Relaxed point defects in Ac4PoTe5 (Pmc21)

Each is one defect in a periodic cell, named by the atoms that it adds and removes. Nearby atoms may have rearranged, and its site needn't be the most stable one. Unless it was free, the lattice is the bulk crystal's, which may come from another functional.

Ac in place of one Te atom (Ac25Po6Te29, charge +5), relaxed in r2SCAN+rVV10:
60
Lattice="0 12.4795 0 0 0 12.8987 14.1288 0 0" pbc="T T T"
Ac 0.007 0.79 0.053
Ac 7.097 5.497 0.132
Ac 11.818 5.45 0.228
Po 0.264 7.761 0.306
Ac 2.535 5.209 0.434
Po 4.648 7.815 0.575
Po 9.492 7.831 0.595
Te 11.782 2.45 1.584
Te 7.05 2.506 1.574
Te 2.404 2.234 1.718
Ac 7.138 9.464 2.52
Ac 2.417 9.648 2.469
Ac 11.759 9.456 2.575
Te 14.058 11.937 3.045
Te 4.834 11.965 2.981
Te 9.428 11.964 2.97
Te 2.29 5.453 3.513
Te 7.04 5.671 3.53
Te 11.894 5.664 3.528
Ac 14.102 3.033 3.963
Ac 4.778 3.119 4.016
Ac 9.431 3.223 3.957
Te 0.1 8.663 4.807
Te 4.751 8.724 4.831
Te 9.444 8.671 4.886
Te 2.365 1.39 5.861
Te 7.085 1.615 5.914
Te 11.82 1.559 5.906
Ac 2.516 6.95 6.198
Ac 14.112 11.623 6.338
Ac 4.822 11.696 6.288
Ac 9.417 11.74 6.269
Ac 11.815 7.096 6.509
Ac 7.094 7.059 6.601
Po 9.492 4.711 7.113
Po 0.135 4.662 7.2
Po 4.667 4.681 7.247
Te 7.11 10.08 7.976
Te 11.703 10.099 7.968
Te 2.191 9.277 8.483
Ac 2.512 2.588 8.932
Ac 11.716 2.923 8.984
Ac 7.146 3.017 9.013
Te 4.837 0.381 9.439
Te 14.086 0.555 9.432
Te 9.411 0.537 9.457
Ac 0.823 6.456 9.926
Te 7.072 6.922 9.986
Te 11.873 7.005 9.994
Ac 9.364 9.451 10.402
Ac 4.927 9.507 10.486
Ac 13.81 9.983 10.531
Te 4.625 3.906 11.239
Te 9.502 3.941 11.322
Te 0.184 3.736 11.414
Te 2.382 11.051 12.3
Te 7.127 10.995 12.394
Te 11.623 11.053 12.519
Ac 4.758 0.847 12.805
Ac 9.373 0.94 12.808

Ac in place of one Te atom (Ac25Po6Te29, charge +2, atomic moments summing to 1.1 μB), loosely relaxed in r2SCAN+rVV10:
60
Lattice="0 12.4795 0 0 0 12.8987 14.1288 0 0" pbc="T T T"
Ac 4.859 0.926 0.005
Ac 13.955 1.004 -0.001
Ac 2.368 5.431 0.187
Ac 7.068 5.475 0.19
Ac 11.758 5.475 0.192
Po 0.158 8.049 0.534
Po 9.421 7.869 0.637
Po 4.574 8.041 0.555
Te 2.355 2.425 1.633
Te 7.135 2.465 1.667
Te 11.693 2.48 1.681
Ac 11.792 9.499 2.549
Ac 7.055 9.496 2.561
Ac 2.364 9.294 2.856
Te 0.116 11.87 2.934
Te 4.603 11.869 2.968
Te 9.425 11.934 2.985
Te 2.364 5.703 3.531
Te 7.012 5.705 3.516
Te 11.826 5.714 3.504
Ac 0.013 3.202 3.997
Ac 4.706 3.186 3.991
Ac 9.409 3.205 4.001
Te 9.413 8.68 4.88
Te 4.748 8.677 5.032
Te 14.099 8.673 5.017
Te 7.029 1.545 5.901
Te 2.353 1.593 5.938
Te 11.811 1.559 5.89
Ac 9.429 11.735 6.294
Ac 0.024 11.733 6.368
Ac 4.684 11.731 6.381
Ac 2.363 6.993 6.644
Ac 7.12 7.019 6.604
Ac 11.703 7.021 6.573
Po 9.417 4.606 7.108
Po 4.739 4.661 7.136
Po 14.103 4.685 7.145
Te 7.126 10.087 7.95
Te 11.728 10.078 7.955
Te 2.336 10.02 8.151
Ac 7.079 2.995 9.044
Ac 11.76 3.008 9.042
Ac 2.358 3.048 9.075
Te 9.426 0.552 9.432
Te 0.084 0.528 9.562
Te 4.587 0.461 9.588
Te 11.482 6.66 9.935
Te 7.273 6.709 9.96
Te 2.4 6.791 9.984
Ac 13.812 8.853 10.139
Ac 5.026 9.024 10.196
Ac 9.423 9.402 10.399
Te 9.417 3.766 11.435
Te 4.752 3.862 11.382
Te 14.093 3.922 11.366
Ac 2.256 11.051 11.469
Te 7.052 10.919 12.306
Te 11.841 10.916 12.281
Ac 9.427 0.727 12.811

Ac in place of one Te atom (Ac25Po6Te29, charge +4, atomic moments summing to 0.3 μB), loosely relaxed in r2SCAN+rVV10:
60
Lattice="0 12.4795 0 0 0 12.8987 14.1288 0 0" pbc="T T T"
Ac 4.867 0.923 0.098
Ac 13.976 0.926 0.101
Ac 2.354 5.392 0.207
Ac 7.097 5.441 0.265
Ac 11.732 5.443 0.269
Po 0.074 7.901 0.627
Po 4.629 7.905 0.623
Po 9.415 7.894 0.633
Te 2.36 2.386 1.615
Te 7.142 2.416 1.693
Te 11.692 2.416 1.689
Ac 7.057 9.504 2.562
Ac 11.774 9.505 2.561
Ac 2.352 9.444 2.677
Te 0.034 11.933 3.021
Te 4.658 11.929 3.014
Te 9.41 11.937 3.008
Te 2.356 5.622 3.507
Te 7.032 5.673 3.556
Te 11.801 5.668 3.555
Ac 0 3.162 4.023
Ac 4.711 3.163 4.021
Ac 9.418 3.175 4.038
Te 0.012 8.684 4.945
Te 4.699 8.684 4.944
Te 9.417 8.704 4.894
Te 2.355 1.595 5.988
Te 7.042 1.557 5.957
Te 11.793 1.559 5.956
Ac 4.716 11.721 6.324
Ac 14.125 11.72 6.327
Ac 9.42 11.721 6.352
Ac 2.355 6.925 6.504
Ac 7.111 7.079 6.557
Ac 11.722 7.078 6.553
Po 4.78 4.698 7.141
Po 9.42 4.661 7.085
Po 14.061 4.7 7.139
Te 2.354 9.89 8.019
Te 7.04 10.087 8.052
Te 11.796 10.082 8.053
Ac 7.15 3.082 9.059
Ac 11.694 3.083 9.054
Ac 2.354 3.26 9.052
Te 9.418 0.546 9.468
Te 0.024 0.672 9.49
Te 4.686 0.672 9.491
Te 2.361 6.742 9.977
Te 7.375 6.664 9.959
Te 11.46 6.668 9.958
Ac 5.048 8.718 10.3
Ac 13.799 8.71 10.301
Ac 9.421 9.437 10.41
Ac 2.351 11.522 10.665
Te 4.775 3.865 11.422
Te 14.056 3.871 11.422
Te 9.419 3.726 11.503
Te 6.926 10.894 12.268
Te 11.911 10.898 12.27
Ac 9.416 0.677 12.821

Ac in place of one Po atom (Ac25Po5Te30, charge +1), loosely relaxed in r2SCAN+rVV10:
60
Lattice="0 12.4795 0 0 0 12.8987 14.1288 0 0" pbc="T T T"
Ac 7.07 5.511 0.145
Po 4.607 7.82 0.683
Po 9.523 7.826 0.685
Te 2.413 2.356 1.539
Te 11.708 2.362 1.531
Te 7.056 2.472 1.48
Ac 14.126 7.201 2.165
Ac 7.056 9.369 2.54
Ac 2.546 9.898 2.61
Ac 11.576 9.887 2.606
Te 4.919 12.035 2.997
Te 9.222 12.034 2.991
Te 14.123 12.057 3.019
Te 2.378 5.55 3.522
Te 11.755 5.547 3.522
Te 7.055 5.651 3.527
Ac 14.121 3.025 3.9
Ac 4.762 3.108 3.918
Ac 9.352 3.119 3.91
Te 4.68 8.684 4.899
Te 9.445 8.685 4.895
Te 0.001 8.792 4.947
Te 2.396 1.541 5.846
Te 11.722 1.551 5.845
Te 7.066 1.566 5.872
Ac 4.74 11.701 6.365
Ac 9.395 11.703 6.36
Ac 14.124 11.801 6.397
Ac 2.348 7.067 6.638
Ac 7.064 7.069 6.608
Ac 11.778 7.064 6.638
Po 14.127 4.643 7.011
Po 4.698 4.677 7.045
Po 9.428 4.676 7.039
Te 2.343 10.083 8.033
Te 11.778 10.078 8.033
Te 7.066 10.07 8.051
Ac 2.352 3.005 8.948
Ac 7.064 2.996 8.934
Ac 11.771 3.006 8.952
Te 4.694 0.532 9.415
Te 9.428 0.533 9.415
Te 14.125 0.546 9.448
Te 2.322 6.855 9.973
Te 7.05 6.863 9.978
Te 11.794 6.851 9.974
Ac 4.702 9.314 10.402
Ac 9.425 9.308 10.399
Ac 14.125 9.339 10.362
Te -0.001 3.807 11.285
Te 4.78 3.788 11.286
Te 9.354 3.797 11.278
Te 2.299 10.885 12.334
Te 7.058 10.869 12.334
Te 11.816 10.89 12.337
Ac 4.736 0.76 12.717
Ac 9.387 0.765 12.716
Ac 14.124 0.809 12.749
Ac 2.454 5.278 12.884
Ac 11.674 5.29 12.891

Ac in place of one Po atom (Ac25Po5Te30, charge +3, atomic moments summing to 0.6 μB), loosely relaxed in r2SCAN+rVV10:
60
Lattice="0 12.4795 0 0 0 12.8987 14.1288 0 0" pbc="T T T"
Ac 7.071 5.513 0.134
Po 4.579 7.833 0.682
Po 9.566 7.839 0.699
Te 2.411 2.368 1.529
Te 11.714 2.354 1.526
Te 7.059 2.469 1.463
Ac 14.106 7.074 2.381
Ac 7.06 9.366 2.553
Ac 2.525 9.914 2.605
Ac 11.595 9.959 2.612
Te 4.897 12.04 2.987
Te 0.011 12.094 3.025
Te 9.202 12.051 2.987
Te 2.42 5.528 3.513
Te 11.697 5.495 3.534
Te 7.063 5.65 3.504
Ac 14.122 2.976 3.921
Ac 4.782 3.086 3.914
Ac 9.328 3.082 3.913
Te 4.669 8.674 4.885
Te 9.468 8.68 4.88
Te 14.12 8.828 4.954
Te 2.408 1.547 5.843
Te 11.718 1.54 5.84
Te 7.057 1.557 5.876
Ac 4.738 11.687 6.363
Ac 9.388 11.691 6.366
Ac 0.002 11.824 6.416
Ac 7.067 7.066 6.593
Ac 2.353 7.069 6.651
Ac 11.766 7.067 6.659
Po 14.127 4.645 7.001
Po 4.697 4.68 7.028
Po 9.429 4.673 7.033
Te 2.339 10.09 8.024
Te 7.064 10.066 8.04
Te 11.783 10.091 8.025
Ac 2.359 3.01 8.936
Ac 7.058 2.994 8.92
Ac 11.768 3.003 8.936
Te 4.688 0.529 9.41
Te 9.432 0.529 9.412
Te 0.002 0.572 9.453
Te 2.31 6.867 9.975
Te 7.063 6.867 9.972
Te 11.818 6.865 9.982
Ac 14.127 9.368 10.333
Ac 4.71 9.321 10.397
Ac 9.42 9.318 10.402
Te 4.779 3.799 11.271
Te 9.346 3.802 11.26
Te 14.125 3.823 11.323
Te 2.297 10.871 12.329
Te 7.063 10.858 12.34
Te 11.829 10.884 12.331
Ac 4.735 0.762 12.704
Ac 9.383 0.769 12.702
Ac 0.001 0.81 12.759
Ac 2.484 5.293 12.857
Ac 11.638 5.282 12.858

Ac in place of one Po atom (Ac25Po5Te30, charge +5), loosely relaxed in r2SCAN+rVV10:
60
Lattice="0 12.4795 0 0 0 12.8987 14.1288 0 0" pbc="T T T"
Ac 7.072 5.547 0.158
Po 4.524 7.828 0.729
Po 9.633 7.836 0.747
Te 7.059 2.504 1.47
Te 2.448 2.311 1.581
Te 11.687 2.289 1.581
Ac 14.089 7.162 2.266
Ac 7.063 9.314 2.596
Ac 2.662 10.047 2.684
Ac 11.461 10.103 2.691
Te 0.014 12.025 3.035
Te 5.028 12.063 3.035
Te 9.063 12.079 3.038
Te 2.287 5.548 3.466
Te 11.823 5.506 3.497
Te 7.065 5.663 3.528
Ac 0.002 2.919 3.947
Ac 4.792 3.099 3.946
Ac 9.323 3.094 3.945
Te 4.666 8.646 4.926
Te 9.474 8.652 4.918
Te 14.116 8.801 4.881
Te 11.708 1.509 5.845
Te 2.422 1.523 5.855
Te 7.056 1.56 5.89
Ac 4.764 11.67 6.403
Ac 9.363 11.671 6.405
Ac 0.004 11.821 6.442
Ac 7.068 7.057 6.635
Ac 2.349 7.037 6.682
Ac 11.77 7.038 6.693
Po 14.127 4.62 7.025
Po 4.692 4.678 7.058
Po 9.439 4.672 7.063
Te 2.339 10.069 8.002
Te 11.789 10.075 8.004
Te 7.065 10.055 8.075
Ac 7.062 2.932 8.906
Ac 2.366 2.985 8.957
Ac 11.767 2.976 8.953
Te 4.674 0.485 9.449
Te 9.457 0.487 9.449
Te 0.004 0.578 9.492
Te 7.073 6.86 10.009
Te 2.265 6.867 10.056
Te 11.878 6.87 10.071
Ac 0.001 9.436 10.266
Ac 4.708 9.295 10.423
Ac 9.431 9.295 10.429
Te 4.838 3.752 11.254
Te 9.293 3.751 11.251
Te 14.126 3.874 11.424
Te 2.257 10.814 12.389
Te 7.069 10.801 12.383
Te 11.88 10.822 12.39
Ac 4.762 0.726 12.729
Ac 9.362 0.73 12.73
Ac 0.006 0.81 12.792
Ac 2.626 5.191 12.867
Ac 11.501 5.174 12.876

Ac in place of one Po atom (Ac25Po5Te30, charge +4, atomic moments summing to 0.3 μB), loosely relaxed in r2SCAN+rVV10:
60
Lattice="0 12.4795 0 0 0 12.8987 14.1288 0 0" pbc="T T T"
Ac 7.072 5.531 0.126
Po 4.562 7.829 0.69
Po 9.617 7.84 0.718
Te 11.709 2.34 1.534
Te 2.423 2.368 1.53
Te 7.056 2.49 1.454
Ac 14.066 7.097 2.38
Ac 7.062 9.338 2.553
Ac 2.642 9.996 2.612
Ac 11.478 10.086 2.634
Te 0.026 12.02 2.994
Te 4.982 12.06 2.996
Te 9.092 12.089 3.005
Te 2.341 5.536 3.496
Te 11.744 5.467 3.535
Te 7.065 5.666 3.497
Ac 0.001 2.922 3.926
Ac 4.787 3.101 3.914
Ac 9.316 3.084 3.915
Te 4.67 8.661 4.89
Te 9.471 8.674 4.886
Te 14.11 8.864 4.926
Te 2.417 1.541 5.84
Te 11.712 1.517 5.825
Te 7.05 1.561 5.878
Ac 4.747 11.677 6.376
Ac 9.373 11.682 6.385
Ac 0.006 11.829 6.443
Ac 7.067 7.065 6.598
Ac 2.351 7.063 6.651
Ac 11.76 7.061 6.668
Po 14.125 4.638 6.993
Po 4.695 4.685 7.02
Po 9.429 4.675 7.025
Te 2.334 10.085 8.021
Te 11.792 10.09 8.026
Te 7.062 10.062 8.05
Ac 2.363 3.004 8.936
Ac 7.056 2.984 8.915
Ac 11.765 2.99 8.929
Te 4.687 0.518 9.412
Te 9.435 0.516 9.416
Te 0.002 0.565 9.46
Te 2.31 6.864 9.966
Te 7.078 6.864 9.971
Te 11.827 6.865 9.984
Ac 0.002 9.358 10.334
Ac 4.713 9.308 10.402
Ac 9.426 9.309 10.41
Te 4.787 3.806 11.259
Te 9.34 3.797 11.25
Te 14.123 3.824 11.311
Te 7.068 10.842 12.349
Te 2.294 10.87 12.34
Te 11.844 10.876 12.349
Ac 0.007 0.82 12.749
Ac 4.748 0.766 12.694
Ac 9.374 0.767 12.696
Ac 2.482 5.295 12.837
Ac 11.632 5.263 12.842
